Relaxed structures: P4/nmm LaOBr(001) on C2/m Ga2O3(100)

2 cells of LaOBr(001) on 2 of Ga2O3(100), with [1-10] along [001]; the film is strained by +3.8% and −0.9% in the plane and −1.8% along its normal. The learned potential PET-MAD placed the film on the substrate, for up to three pairs of terminations. DFT then relaxed up to 6 Å on each side of the interface, with the rest of the substrate held and the rest of the film rigid, and the same atoms of each slab alone.

The interface (12 Br, 32 Ga, 12 La and 60 O atoms), relaxed in r2SCAN+rVV10:
116
Lattice="0 5.807 0 -6.0793 0 0 0 0 57.6" pbc="T T F"
O -4.562 1.219 6.598
O -1.522 1.219 6.598
O -4.56 4.522 6.616
O -1.52 4.522 6.616
Ga -3.042 5.777 6.875
Ga -0.002 5.777 6.875
Ga -4.56 2.866 7.475
Ga -1.52 2.866 7.475
O -3.04 2.854 8.537
O 0 2.854 8.537
O -3.04 5.8 8.765
O 0 5.8 8.765
Ga -4.559 5.769 9.78
Ga -1.52 5.769 9.78
Ga -3.042 2.958 10.486
Ga -0.002 2.958 10.486
O -4.561 4.153 10.621
O -1.522 4.153 10.621
O -4.561 1.573 10.69
O -1.521 1.573 10.69
O -3.04 2.749 12.509
O 0 2.749 12.509
O -3.04 0.141 12.597
O 0 0.141 12.597
Ga -4.559 1.353 12.677
Ga -1.52 1.353 12.677
Ga -3.04 4.341 13.485
Ga 0 4.341 13.485
O -4.559 4.299 14.524
O -1.52 4.299 14.524
O -4.559 1.485 14.608
O -1.52 1.485 14.608
Ga -3.04 1.442 15.646
Ga 0 1.442 15.646
Ga -4.559 4.431 16.454
Ga -1.52 4.431 16.454
O -3.04 5.643 16.534
O 0 5.643 16.534
O -3.04 3.035 16.622
O 0 3.035 16.622
O -4.559 1.599 18.539
O -1.52 1.599 18.539
O -4.559 4.206 18.451
O -1.52 4.206 18.451
Ga -3.04 2.811 18.619
Ga 0 2.811 18.619
Ga -4.559 5.799 19.426
Ga -1.52 5.799 19.426
O -3.04 2.943 20.549
O 0 2.943 20.549
O -3.04 5.756 20.465
O 0 5.756 20.465
Ga -4.559 2.9 21.588
Ga -1.52 2.9 21.588
Ga -3.04 0.081 22.395
Ga 0 0.081 22.395
O -4.559 1.293 22.475
O -1.52 1.293 22.475
O -4.559 4.492 22.564
O -1.52 4.492 22.564
O -3.04 5.665 24.381
O -0.005 5.665 24.381
O -3.039 3.08 24.45
O -0.005 3.081 24.45
Ga -4.562 4.276 24.57
Ga -1.522 4.28 24.573
Ga -3.031 1.468 25.297
Ga -0.012 1.468 25.296
O -4.562 1.438 26.294
O -1.522 1.44 26.33
O -4.56 4.378 26.512
O -1.52 4.379 26.523
Ga -6.075 4.369 27.576
Ga -3.045 4.369 27.577
Ga -4.559 1.453 28.17
Ga -1.521 1.456 28.239
O -6.069 2.716 28.438
O -3.05 2.718 28.439
O -6.072 0.201 28.464
O -3.048 0.2 28.468
Br -1.52 1.459 31.24
Br -4.56 4.363 31.256
La -4.559 1.456 32.792
La -1.519 4.356 32.778
O -3.035 0.008 33.947
O -0.004 0.008 33.947
O -3.034 2.906 33.946
O -0.005 2.907 33.946
La -1.52 1.456 35.118
La -4.559 4.362 35.101
Br -4.559 1.458 36.579
Br -1.52 4.361 36.579
Br -1.52 1.458 38.557
Br -4.559 4.362 38.557
La -4.561 1.459 40.034
La -1.521 4.362 40.034
O -3.041 0.007 41.203
O -0.004 0.008 41.2
O -3.043 2.911 41.2
O -0.002 2.91 41.203
La -1.52 1.461 42.369
La -4.56 4.364 42.369
Br -4.559 1.458 43.846
Br -1.52 4.361 43.846
Br -1.52 1.458 45.824
Br -4.559 4.362 45.824
La -4.563 1.461 47.298
La -1.524 4.365 47.298
O -3.036 0.007 48.472
O -0.001 0.009 48.47
O -6.076 2.91 48.472
O -3.041 2.912 48.47
La -1.519 1.459 49.637
La -4.559 4.363 49.637
Br -4.56 1.456 51.212
Br -1.52 4.36 51.212

The strained slab of P4/nmm LaOBr(001) alone (12 Br, 12 La and 12 O atoms), relaxed in r2SCAN+rVV10:
36
Lattice="0 5.807 0 -6.0793 0 0 0 0 33.6" pbc="T T F"
Br -1.523 1.456 6.79
Br -4.563 4.36 6.79
La -4.561 1.46 8.365
La -1.522 4.364 8.365
O -3.042 0.007 9.532
O -0.001 0.006 9.53
O -3.041 2.91 9.53
O -0.003 2.91 9.532
La -1.521 1.459 10.703
La -4.561 4.363 10.703
Br -4.562 1.456 12.178
Br -1.522 4.36 12.178
Br -1.522 1.456 14.156
Br -4.562 4.36 14.156
La -4.563 1.457 15.633
La -1.524 4.361 15.633
O -3.044 0.005 16.801
O -0.006 0.006 16.799
O -3.045 2.909 16.799
O -0.004 2.909 16.801
La -1.523 1.459 17.967
La -4.562 4.363 17.967
Br -4.562 1.456 19.444
Br -1.522 4.36 19.444
Br -1.522 1.456 21.422
Br -4.562 4.36 21.422
La -4.566 1.459 22.896
La -1.526 4.363 22.896
O -3.039 0.005 24.07
O -0.003 0.007 24.069
O -6.078 2.909 24.07
O -3.043 2.91 24.069
La -1.522 1.458 25.236
La -4.561 4.361 25.236
Br -4.562 1.455 26.81
Br -1.523 4.358 26.81
